Relaxed structures from a DFT study of interstitial C near the interface of SiO2 on the polar faces of 4H-SiC

They can include metastable forms and reference structures, such as a clean host or a free molecule. Learned potentials proposed many of the starting structures, and made any amorphous part.

A periodic cell (C92H8O63Si120, charge +1, net moment 1 μB), relaxed in HSE06:
283
Lattice="11.0972 0 0 -0.4268 11.089 0 -0.8096 0.6209 25.9901" pbc="T T T"
C 4.055 4.646 0.496
C 3.167 7.637 0.626
C 7.964 1.057 0.74
C 4.928 1.648 0.667
C 0.97 5.311 0.729
C 6.156 6.874 0.702
C 8.275 9.039 0.716
C 10.852 0.124 0.783
C 1.886 2.394 0.772
C 10.014 3.063 0.803
C 7.034 3.902 0.78
C 9.187 6.079 0.811
C 0.185 8.302 0.812
C 5.305 9.831 0.792
C 2.318 10.573 0.771
Si 3.625 2.914 1.24
Si 2.753 5.865 1.169
Si 5.735 5.141 1.286
Si 4.877 8.098 1.33
Si 1.898 8.831 1.347
Si 7.036 10.338 1.275
Si 1.461 0.675 1.39
Si 6.598 2.189 1.354
Si 0.608 3.592 1.392
Si 8.739 4.332 1.394
Si -0.223 6.597 1.439
Si 7.855 7.33 1.352
Si 9.984 9.51 1.385
Si 4.034 11.056 1.371
Si 9.635 1.377 1.507
C 2.76 5.859 3.124
C 6.604 2.168 3.24
C 3.628 2.917 3.166
C 5.736 5.127 3.192
C 7.884 7.333 3.236
C 4.887 8.087 3.217
C 1.915 8.82 3.235
C 7.044 10.328 3.195
C 4.044 11.052 3.248
C 1.478 0.684 3.268
C 9.611 1.404 3.341
C 0.628 3.625 3.269
C 8.744 4.374 3.267
C -0.211 6.587 3.293
C 10.009 9.535 3.266
Si 5.32 3.404 3.838
Si 2.351 4.144 3.817
Si 7.446 5.61 3.85
Si 4.459 6.356 3.816
Si 1.509 7.087 3.845
Si 6.603 8.587 3.829
Si 6.183 0.446 3.857
Si 3.195 1.197 3.853
Si 0.22 1.913 3.92
Si 8.309 2.651 3.889
Si 10.454 4.86 3.889
Si 9.592 7.818 3.885
Si 3.618 9.322 3.86
Si 0.63 10.042 3.877
Si 8.736 10.766 3.897
C 5.331 3.401 5.74
C 2.36 4.146 5.73
C 7.459 5.614 5.745
C 4.472 6.361 5.724
C 1.512 7.091 5.744
C 6.61 8.584 5.732
C 6.19 0.438 5.751
C 3.202 1.194 5.756
C 0.217 1.918 5.794
C 8.315 2.654 5.771
C 10.459 4.869 5.77
C 9.603 7.826 5.769
C 3.627 9.323 5.756
C 0.64 10.049 5.772
C 8.742 10.775 5.778
Si 1.499 0.691 6.389
Si 9.597 1.417 6.377
Si 6.606 2.16 6.368
Si 3.631 2.915 6.373
Si 0.658 3.65 6.372
Si 8.746 4.383 6.369
Si 5.748 5.13 6.351
Si 2.782 5.862 6.37
Si -0.197 6.597 6.359
Si 7.885 7.346 6.354
Si 4.906 8.085 6.356
Si 1.927 8.817 6.374
Si 10.029 9.552 6.387
Si 7.035 10.298 6.384
Si 4.058 11.048 6.375
C 5.754 5.134 8.24
C -0.184 6.604 8.241
C 7.893 7.354 8.236
C 1.502 0.699 8.281
C 9.601 1.417 8.252
C 6.61 2.155 8.254
C 3.638 2.914 8.275
C 0.669 3.654 8.255
C 8.759 4.385 8.255
C 2.785 5.863 8.274
C 4.916 8.085 8.255
C 1.933 8.821 8.27
C 10.036 9.56 8.274
C 7.041 10.305 8.278
C 4.063 11.049 8.274
Si 10.066 3.129 8.843
Si 7.022 3.885 8.834
Si 9.197 6.141 8.824
Si 7.901 0.944 8.904
Si 4.912 1.686 8.916
Si 1.937 2.429 8.908
Si 4.064 4.632 8.904
Si 1.079 5.37 8.898
Si 6.196 6.852 8.873
Si 3.219 7.588 8.888
Si 0.22 8.325 8.877
Si 8.321 9.07 8.888
Si 5.337 9.808 8.898
Si 2.358 10.554 8.883
Si -0.64 11.293 8.892
C 10.084 3.117 10.708
C 7.023 3.88 10.692
C 9.212 6.151 10.688
C 7.91 0.95 10.819
C 4.917 1.697 10.84
C 1.941 2.443 10.817
C 4.079 4.636 10.823
C 1.086 5.368 10.823
C 6.21 6.85 10.773
C 3.228 7.591 10.798
C 0.221 8.323 10.773
C 8.323 9.071 10.784
C 5.341 9.81 10.804
C 2.36 10.564 10.771
C -0.638 11.301 10.787
Si 8.773 4.381 11.097
Si 1.928 8.836 11.336
Si 1.502 0.711 11.378
Si 9.619 1.449 11.449
Si 6.642 2.194 11.442
Si 5.812 5.122 11.394
Si 2.805 5.865 11.416
Si -0.204 6.596 11.394
Si 7.923 7.327 11.38
Si 4.947 8.076 11.423
Si 10.035 9.572 11.372
Si 7.051 10.308 11.421
Si 4.063 11.051 11.414
Si 3.633 2.929 11.49
Si 0.633 3.64 11.45
C 8.794 4.376 12.824
C 1.511 0.715 13.236
C 1.92 8.849 13.216
C 10.042 9.584 13.242
C 5.86 5.114 13.286
C 7.956 7.292 13.277
C 7.052 10.304 13.311
C 4.068 11.056 13.315
C 9.618 1.473 13.438
C 6.661 2.208 13.382
C 0.595 3.642 13.405
C 2.835 5.87 13.358
C -0.191 6.578 13.395
C 4.964 8.069 13.367
C 3.613 2.952 13.466
Si 1.555 7.128 13.735
Si 7.685 5.463 13.801
Si 3.637 9.317 13.814
Si 0.63 10.101 13.817
Si 6.208 0.457 13.949
Si 3.191 1.173 13.945
Si 8.398 2.909 13.875
Si 10.243 4.805 13.874
Si 4.597 6.317 13.948
Si 9.636 7.858 13.862
Si 6.705 8.551 13.935
Si 8.753 10.797 13.931
Si 0.26 1.889 14.004
Si 5.387 3.439 13.968
Si 2.261 4.203 14.047
C 8.761 4.427 15.145
O 9.572 7.98 15.489
O 3.384 9.139 15.459
O 0.65 10.235 15.462
O 6.032 0.396 15.556
O 2.982 0.995 15.571
O 5.541 3.632 15.595
O 1.933 4.51 15.65
O 4.702 6.121 15.586
H 1.446 8.406 15.619
O 7.001 8.557 15.565
O 8.74 10.513 15.557
O 0.489 1.659 15.666
C 2.489 8.277 15.928
Si 8.479 9.008 16.133
Si 1.567 0.511 16.223
H 8.739 4.457 16.23
Si 5.106 4.863 16.552
Si 6.123 0.616 17.147
H 10.395 1.815 17.114
Si 2.264 4.794 17.218
O 7.412 1.556 17.377
O 3.808 4.382 17.39
O 4.828 1.412 17.721
O 6.149 5.249 17.712
O 2.091 6.322 17.705
Si 2.708 7.805 17.678
O 8.683 8.914 17.702
O 5.789 10.221 17.814
O 1.308 11.284 17.797
O 9.998 1.521 17.941
O 4.277 7.956 18.012
O 1.393 3.955 18.272
Si 8.562 2.071 18.389
O 8.601 3.708 18.44
O 1.793 8.791 18.561
O 8.887 6.432 18.718
Si 5.41 8.907 18.692
Si 8.313 7.939 18.939
O 6.693 7.979 19.003
Si 1.384 10.267 19.098
Si 4.574 2.079 19.181
Si 5.839 4.936 19.313
O 5.467 3.374 19.436
Si 8.663 4.987 19.447
O 3.021 2.375 19.486
Si 1.823 3.406 19.748
O 8.18 1.411 19.808
H 4.784 5.792 19.848
O -0.07 10.222 19.765
O 7.21 5.132 20.149
O 4.788 9.394 20.087
O 5.09 0.974 20.224
O 8.976 8.591 20.247
O 2.484 10.648 20.239
O 0.504 2.724 20.378
O 9.824 4.713 20.527
Si 4.045 10.667 20.723
O 2.309 4.558 20.814
Si 9.98 9.693 20.875
Si 8.589 1.143 21.338
Si -0.562 3.499 21.34
O 9.105 10.921 21.443
O 1.039 6.663 21.738
O 9.424 2.449 21.814
Si 1.604 5.197 22.144
O -0.281 8.973 22.055
O 7.248 0.95 22.223
O 4.468 10.642 22.278
O 0.345 4.205 22.501
Si 0.195 7.608 22.749
Si 5.57 11.505 23.108
O 9.976 6.769 23.213
O 2.527 5.441 23.455
O 5.179 1.542 23.881
O 1.167 7.914 24.014
O 8.822 4.468 24.132
O 4.141 3.705 24.246
O 5.053 6.013 24.302
O 3.936 8.212 24.279
O 6.681 8.25 24.298
O 2.367 10.133 24.346
O 6.152 10.647 24.328
O 2.595 1.613 24.397
O 9.771 2.046 24.356
O 8.701 10.393 24.365
O -0.01 11.246 24.354
Si 9.593 5.876 24.494
Si 3.666 5.177 24.587
Si 4.054 2.217 24.782
Si 5.313 7.527 24.824
Si 2.437 8.578 24.763
Si 7.314 9.675 24.855
Si 1.488 11.337 24.921
Si 9.628 11.638 24.913
Si 8.796 3.13 25.072
O -0.093 5.675 25.309
O 7.448 2.15 25.355
O 8.566 6.778 25.372
H 0.994 3.024 25.668
H 6.256 4.508 25.676
H -0.645 8.88 25.708
H 4.463 10.466 25.69

A periodic cell (C92H8O63Si120), relaxed in HSE06:
283
Lattice="11.0972 0 0 -0.4268 11.089 0 -0.8096 0.6209 25.9901" pbc="T T T"
C 4.061 4.639 0.49
C 3.169 7.636 0.619
C 7.969 1.055 0.737
C 4.94 1.64 0.654
C 0.976 5.31 0.727
C 6.159 6.871 0.698
C 8.277 9.039 0.709
C 10.856 0.123 0.781
C 1.892 2.392 0.77
C 10.018 3.063 0.8
C 7.04 3.902 0.779
C 9.192 6.079 0.809
C 0.189 8.302 0.809
C 5.31 9.828 0.789
C 2.323 10.573 0.769
Si 3.634 2.908 1.235
Si 2.759 5.862 1.167
Si 5.74 5.138 1.286
Si 7.859 7.33 1.35
Si 4.881 8.096 1.328
Si 1.903 8.83 1.346
Si 7.041 10.337 1.277
Si 1.466 0.674 1.39
Si 6.604 2.187 1.353
Si 0.613 3.591 1.392
Si 8.744 4.333 1.396
Si -0.217 6.596 1.44
Si 9.988 9.509 1.384
Si 4.041 11.053 1.369
Si 9.64 1.376 1.507
C 2.768 5.859 3.12
C 6.611 2.17 3.238
C 3.637 2.916 3.161
C 5.742 5.128 3.19
C 7.891 7.335 3.232
C 4.893 8.088 3.213
C 1.922 8.821 3.232
C 7.051 10.33 3.193
C 4.051 11.053 3.245
C 1.484 0.686 3.266
C 9.617 1.406 3.339
C 0.635 3.627 3.267
C 8.751 4.376 3.266
C -0.204 6.588 3.291
C 10.015 9.537 3.263
Si 5.327 3.406 3.84
Si 2.359 4.144 3.818
Si 4.466 6.358 3.819
Si 1.516 7.088 3.848
Si 6.61 8.588 3.832
Si 6.19 0.448 3.86
Si 3.203 1.198 3.855
Si 0.227 1.915 3.922
Si 8.316 2.653 3.892
Si 10.462 4.862 3.893
Si 7.453 5.612 3.853
Si 9.599 7.82 3.888
Si 3.625 9.324 3.863
Si 0.636 10.043 3.879
Si 8.743 10.768 3.9
C 6.199 0.443 5.749
C 5.34 3.406 5.739
C 2.369 4.15 5.727
C 7.468 5.619 5.745
C 4.48 6.365 5.723
C 1.521 7.095 5.742
C 6.619 8.588 5.732
C 3.211 1.199 5.754
C 0.226 1.924 5.792
C 8.324 2.66 5.771
C 10.468 4.873 5.769
C 9.612 7.83 5.768
C 3.636 9.327 5.755
C 0.648 10.053 5.77
C 8.751 10.779 5.777
Si 1.508 0.696 6.393
Si 9.606 1.422 6.382
Si 6.615 2.166 6.374
Si 3.64 2.92 6.379
Si 0.668 3.656 6.378
Si 8.756 4.389 6.376
Si 5.757 5.135 6.358
Si 2.79 5.867 6.378
Si -0.187 6.601 6.366
Si 7.895 7.35 6.362
Si 4.915 8.09 6.364
Si 1.936 8.821 6.381
Si 10.038 9.556 6.393
Si 7.043 10.303 6.39
Si 4.067 11.052 6.38
C 5.765 5.142 8.242
C -0.172 6.611 8.24
C 7.904 7.359 8.24
C 1.512 0.707 8.277
C 9.612 1.424 8.252
C 6.621 2.163 8.255
C 3.65 2.921 8.274
C 0.68 3.664 8.256
C 8.771 4.395 8.257
C 2.795 5.87 8.275
C 4.927 8.092 8.256
C 1.943 8.827 8.269
C 10.046 9.567 8.273
C 7.05 10.312 8.278
C 4.074 11.056 8.271
Si 10.077 3.138 8.849
Si 7.034 3.894 8.841
Si 9.214 6.151 8.842
Si 7.912 0.951 8.909
Si 4.922 1.692 8.923
Si 1.948 2.438 8.913
Si 4.074 4.642 8.916
Si 1.09 5.382 8.916
Si 6.207 6.86 8.886
Si 3.229 7.594 8.902
Si 0.23 8.329 8.889
Si 8.332 9.078 8.896
Si 5.346 9.814 8.908
Si 2.368 10.562 8.888
Si -0.628 11.299 8.897
C 10.097 3.128 10.709
C 7.04 3.892 10.695
C 9.239 6.166 10.702
C 7.923 0.958 10.817
C 4.929 1.703 10.841
C 1.953 2.455 10.814
C 4.089 4.65 10.825
C 1.101 5.382 10.832
C 6.222 6.862 10.782
C 3.24 7.599 10.799
C 0.229 8.331 10.772
C 8.335 9.08 10.786
C 5.351 9.817 10.809
C 2.37 10.575 10.762
C -0.626 11.311 10.787
Si 8.791 4.398 11.107
Si 1.934 8.843 11.349
Si 1.517 0.722 11.379
Si 6.655 2.203 11.443
Si 5.823 5.133 11.401
Si 7.941 7.336 11.393
Si 4.95 8.085 11.446
Si 10.05 9.577 11.38
Si 7.062 10.315 11.425
Si 4.067 11.055 11.427
Si 9.632 1.46 11.452
Si 3.646 2.943 11.491
Si 0.647 3.657 11.456
Si 2.815 5.883 11.458
Si -0.171 6.613 11.456
C 8.819 4.395 12.831
C 1.523 0.735 13.232
C 1.924 8.87 13.177
C 10.053 9.597 13.245
C 5.88 5.122 13.29
C 7.974 7.306 13.288
C 7.063 10.313 13.311
C 4.074 11.06 13.324
C 9.632 1.486 13.434
C 6.68 2.216 13.374
C 0.611 3.661 13.401
C 2.853 5.891 13.361
C -0.137 6.606 13.442
C 4.966 8.08 13.388
C 3.629 2.965 13.458
Si 7.703 5.476 13.806
Si 0.657 10.108 13.808
Si 6.213 0.464 13.937
Si 3.203 1.188 13.941
Si 8.418 2.924 13.874
Si 10.27 4.841 13.884
Si 9.667 7.864 13.876
Si 6.708 8.559 13.937
Si 3.602 9.319 13.865
Si 8.767 10.807 13.929
Si 0.276 1.912 13.998
Si 5.404 3.443 13.957
Si 2.282 4.233 14.037
Si 4.601 6.316 13.955
Si 1.651 7.203 13.995
C 8.777 4.434 15.147
O 3.167 9.12 15.437
O 0.612 10.296 15.448
O 6.034 0.41 15.544
O 9.573 8.004 15.505
O 2.983 1.038 15.568
O 5.564 3.607 15.587
O 1.944 4.508 15.649
O 4.715 6.089 15.594
O 7 8.574 15.57
O 8.735 10.534 15.56
O 0.492 1.708 15.663
C 2.203 8.041 15.695
H 1.244 8.538 15.893
Si 8.477 9.03 16.131
Si 1.566 0.547 16.207
H 8.746 4.46 16.232
Si 5.109 4.825 16.548
Si 6.11 0.622 17.129
H 10.393 1.812 17.088
Si 2.275 4.756 17.219
O 7.398 1.562 17.372
O 3.816 4.315 17.381
Si 2.663 7.747 17.455
O 4.819 1.423 17.709
O 6.143 5.196 17.724
O 8.665 8.927 17.706
O 2.126 6.258 17.776
O 4.24 7.966 17.804
O 5.772 10.227 17.791
O 1.285 11.324 17.787
O 9.993 1.53 17.918
O 1.398 3.896 18.26
Si 8.557 2.071 18.369
O 8.592 3.706 18.442
O 1.816 8.802 18.359
Si 5.346 8.868 18.575
O 8.855 6.43 18.721
O 6.638 7.947 18.916
Si 8.259 7.935 18.915
Si 1.379 10.215 19.006
Si 4.56 2.046 19.183
Si 5.817 4.899 19.32
Si 8.639 4.984 19.447
O 3.011 2.333 19.519
O 5.45 3.338 19.484
Si 1.811 3.369 19.744
O -0.076 10.11 19.685
O 8.184 1.403 19.789
H 4.76 5.763 19.84
O 4.718 9.305 19.992
O 5.071 0.902 20.188
O 7.189 5.113 20.158
O 8.897 8.586 20.243
O 2.452 10.576 20.192
O 0.479 2.707 20.376
O 9.802 4.708 20.531
Si 4.019 10.587 20.659
O 2.296 4.52 20.816
Si 9.968 9.656 20.82
Si 8.594 1.119 21.312
Si -0.584 3.487 21.334
O 9.143 10.919 21.399
O 1.046 6.638 21.739
O 9.403 2.434 21.814
O -0.295 8.941 22.012
Si 1.597 5.165 22.141
O 7.247 0.896 22.189
O 4.479 10.561 22.216
O 0.327 4.188 22.499
Si 0.198 7.597 22.73
Si 5.553 11.454 23.055
O 9.98 6.762 23.21
O 2.523 5.397 23.456
O 5.144 1.494 23.817
O 1.17 7.924 23.992
O 8.822 4.467 24.132
O 4.185 3.694 24.247
O 5.05 6.013 24.292
O 3.939 8.214 24.274
O 6.684 8.242 24.297
O 2.373 10.139 24.343
O 6.139 10.631 24.303
O 2.59 1.621 24.398
O 9.772 2.047 24.357
O 8.694 10.4 24.359
O -0.01 11.243 24.353
Si 9.598 5.873 24.492
Si 3.675 5.159 24.582
Si 4.067 2.199 24.761
Si 5.312 7.525 24.821
Si 2.438 8.581 24.755
Si 7.308 9.677 24.846
Si 1.489 11.34 24.92
Si 9.629 11.638 24.911
Si 8.795 3.129 25.071
O 7.442 2.152 25.349
O -0.087 5.675 25.306
O 8.572 6.776 25.369
H 0.998 3.022 25.666
H 6.262 4.508 25.675
H -0.64 8.879 25.705
H 4.471 10.465 25.688

A periodic cell (C92H8O63Si120, charge -1, net moment 1 μB), relaxed in HSE06:
283
Lattice="11.0972 0 0 -0.4268 11.089 0 -0.8096 0.6209 25.9901" pbc="T T T"
C 4.059 4.643 0.506
C 3.166 7.636 0.631
C 7.966 1.059 0.739
C 4.939 1.643 0.652
C 0.969 5.312 0.728
C 6.156 6.874 0.705
C 8.276 9.041 0.712
C 10.852 0.124 0.779
C 1.889 2.393 0.769
C 10.015 3.065 0.801
C 7.035 3.903 0.784
C 9.185 6.08 0.813
C 0.184 8.302 0.812
C 5.306 9.828 0.79
C 2.319 10.574 0.77
Si 3.631 2.908 1.24
Si 2.753 5.863 1.177
Si 5.737 5.141 1.298
Si 4.876 8.097 1.338
Si 7.036 10.338 1.279
Si 1.461 0.674 1.393
Si 6.6 2.188 1.359
Si 0.609 3.592 1.395
Si 8.739 4.333 1.4
Si -0.224 6.597 1.445
Si 7.854 7.333 1.357
Si 1.897 8.831 1.352
Si 9.984 9.511 1.388
Si 4.037 11.055 1.371
Si 9.635 1.377 1.508
C 2.756 5.856 3.124
C 6.6 2.165 3.239
C 3.627 2.912 3.163
C 5.732 5.125 3.195
C 7.88 7.332 3.236
C 4.883 8.085 3.217
C 1.912 8.818 3.235
C 7.04 10.326 3.194
C 4.041 11.05 3.244
C 1.475 0.682 3.266
C 9.608 1.401 3.337
C 0.625 3.623 3.267
C 8.741 4.371 3.267
C -0.215 6.585 3.293
C 10.006 9.534 3.264
Si 5.316 3.402 3.847
Si 2.349 4.14 3.825
Si 4.454 6.355 3.827
Si 6.597 8.585 3.839
Si 6.178 0.443 3.866
Si 3.192 1.193 3.861
Si 0.217 1.91 3.926
Si 8.305 2.647 3.894
Si 10.452 4.858 3.897
Si 7.442 5.608 3.858
Si 1.504 7.085 3.855
Si 9.587 7.817 3.894
Si 3.614 9.32 3.87
Si 0.626 10.039 3.886
Si 8.733 10.763 3.904
C 5.323 3.398 5.74
C 2.354 4.143 5.73
C 7.451 5.61 5.743
C 4.463 6.358 5.725
C 1.505 7.087 5.744
C 6.599 8.58 5.732
C 6.181 0.432 5.751
C 3.195 1.19 5.756
C 0.211 1.914 5.792
C 8.308 2.648 5.767
C 10.453 4.865 5.769
C 9.595 7.821 5.77
C 3.619 9.319 5.757
C 0.634 10.044 5.772
C 8.735 10.768 5.778
Si 1.493 0.685 6.403
Si 9.59 1.411 6.386
Si 6.597 2.155 6.376
Si 3.623 2.911 6.387
Si 0.652 3.645 6.383
Si 8.738 4.377 6.374
Si 5.739 5.128 6.364
Si 2.774 5.861 6.388
Si -0.203 6.595 6.375
Si 7.873 7.342 6.365
Si 4.894 8.081 6.375
Si 1.92 8.811 6.392
Si 10.024 9.546 6.401
Si 7.026 10.293 6.397
Si 4.048 11.042 6.392
C 9.592 1.409 8.249
C 6.598 2.148 8.248
C 8.746 4.376 8.244
C 5.739 5.133 8.241
C -0.194 6.601 8.244
C 7.874 7.349 8.232
C 1.492 0.69 8.281
C 3.627 2.909 8.275
C 0.66 3.648 8.253
C 2.775 5.863 8.28
C 4.9 8.079 8.262
C 1.925 8.811 8.272
C 10.031 9.552 8.276
C 7.03 10.296 8.279
C 4.049 11.039 8.278
Si 10.056 3.124 8.848
Si 7.006 3.88 8.836
Si 9.18 6.135 8.824
Si 7.889 0.936 8.911
Si 4.898 1.676 8.929
Si 1.925 2.419 8.922
Si 4.048 4.631 8.925
Si 1.071 5.365 8.917
Si 6.177 6.852 8.9
Si 3.205 7.587 8.933
Si 0.221 8.32 8.911
Si 8.316 9.061 8.898
Si 5.323 9.798 8.922
Si 2.341 10.537 8.91
Si -0.649 11.284 8.906
C 10.071 3.111 10.702
C 7.001 3.874 10.68
C 9.186 6.14 10.663
C 7.896 0.941 10.81
C 4.899 1.681 10.832
C 1.926 2.429 10.819
C 4.056 4.636 10.825
C 1.074 5.361 10.818
C 6.181 6.855 10.793
C 3.213 7.59 10.835
C 0.226 8.317 10.795
C 8.323 9.057 10.777
C 5.326 9.798 10.811
C 2.334 10.541 10.778
C -0.653 11.293 10.789
Si 8.753 4.377 11.088
Si 1.49 0.691 11.401
Si 9.604 1.442 11.45
Si 6.623 2.186 11.434
Si 5.788 5.118 11.404
Si -0.231 6.584 11.4
Si 7.906 7.316 11.386
Si 10.038 9.558 11.393
Si 7.044 10.287 11.416
Si 4.027 11.023 11.443
Si 3.622 2.922 11.49
Si 0.623 3.64 11.455
Si 2.783 5.869 11.478
Si 4.913 8.087 11.507
Si 1.931 8.828 11.468
C 8.766 4.361 12.808
C 1.491 0.698 13.251
C 5.837 5.102 13.287
C -0.247 6.555 13.282
C 7.938 7.283 13.273
C 1.939 8.839 13.339
C 10.044 9.577 13.256
C 7.058 10.28 13.28
C 4.019 11.027 13.28
C 9.602 1.467 13.422
C 6.655 2.208 13.359
C 3.601 2.945 13.44
C 0.583 3.641 13.399
C 2.803 5.879 13.381
C 4.953 8.07 13.445
Si 10.224 4.822 13.831
Si 7.663 5.456 13.788
Si 9.635 7.829 13.833
Si 6.171 0.445 13.857
Si 3.194 1.16 13.917
Si 8.384 2.903 13.859
Si 5.368 3.42 13.95
Si 6.693 8.536 13.948
Si 0.66 10.056 13.875
Si 8.747 10.782 13.915
Si 0.246 1.886 13.985
Si 2.267 4.208 14.036
Si 4.567 6.319 13.969
Si 1.462 7.116 13.951
Si 3.693 9.293 14.272
C 8.75 4.425 15.121
H 1.143 6.996 15.372
O 9.588 7.957 15.467
O 0.69 10.232 15.521
O 8.752 10.513 15.549
O 2.963 1.055 15.554
O 0.438 1.665 15.65
O 5.529 3.571 15.588
O 4.774 6.079 15.599
O 3.05 8.367 15.588
O 7.039 8.542 15.574
O 4.575 10.08 15.625
C 5.357 11.175 15.59
O 2.004 4.423 15.662
Si 8.517 8.998 16.11
Si 1.556 0.556 16.199
H 8.735 4.463 16.206
Si 5.155 4.817 16.545
H 10.377 1.728 17.059
Si 2.368 4.975 17.144
Si 2.987 8.06 17.162
Si 6.152 0.671 17.254
O 7.409 1.698 17.312
O 2.356 6.569 17.328
O 3.859 4.421 17.43
O 6.223 5.16 17.707
O 8.726 8.918 17.687
O 4.463 8.133 17.828
O 1.262 11.467 17.802
O 4.864 1.466 17.866
O 9.992 1.529 17.922
O 2.018 9.016 18.061
O 6.021 10.389 18.098
O 1.461 4.333 18.324
Si 8.573 2.12 18.352
O 8.668 3.744 18.481
O 8.92 6.445 18.706
Si 5.505 8.982 18.707
Si 8.353 7.954 18.921
Si 1.469 10.273 18.909
O 6.744 7.995 19.048
Si 4.536 2.153 19.282
Si 5.84 4.977 19.306
O 2.969 2.48 19.457
Si 8.665 5.031 19.465
O 5.419 3.447 19.591
O 0.044 10.023 19.63
Si 1.836 3.581 19.712
O 8.158 1.45 19.768
H 4.809 5.908 19.757
O 4.791 9.382 20.097
O 7.208 5.182 20.151
O 9.025 8.573 20.244
O 2.498 10.591 20.15
O 0.487 2.891 20.281
O 4.978 1.049 20.369
O 9.774 4.797 20.613
Si 4.03 10.652 20.715
Si 10.069 9.677 20.782
O 2.36 4.611 20.884
Si 8.634 1.135 21.268
Si -0.568 3.554 21.322
O 9.224 10.96 21.294
O 9.462 2.441 21.773
O 1.037 6.68 21.77
O -0.25 9.008 22.042
O 7.31 0.874 22.185
Si 1.607 5.218 22.184
O 4.48 10.593 22.28
O 0.349 4.213 22.513
Si 0.188 7.641 22.753
Si 5.59 11.49 23.062
O 9.964 6.807 23.224
O 2.507 5.461 23.513
O 5.201 1.557 23.818
O 1.146 7.937 24.033
O 8.825 4.476 24.13
O 4.145 3.709 24.243
O 9.762 2.05 24.349
O 5.057 6.013 24.311
O 3.928 8.203 24.284
O 6.67 8.263 24.297
O 6.159 10.67 24.324
O 2.619 1.604 24.385
O 2.373 10.134 24.351
O 8.706 10.395 24.357
O -0.004 11.263 24.352
Si 9.588 5.891 24.49
Si 3.671 5.177 24.608
Si 4.083 2.209 24.755
Si 5.309 7.53 24.83
Si 2.432 8.579 24.772
Si 7.311 9.688 24.851
Si 1.495 11.341 24.921
Si 9.63 11.643 24.909
Si 8.795 3.137 25.07
O -0.1 5.685 25.307
O 7.442 2.162 25.352
O 8.552 6.778 25.372
H 0.996 3.022 25.665
H 6.255 4.511 25.68
H -0.645 8.879 25.708
H 4.466 10.461 25.688
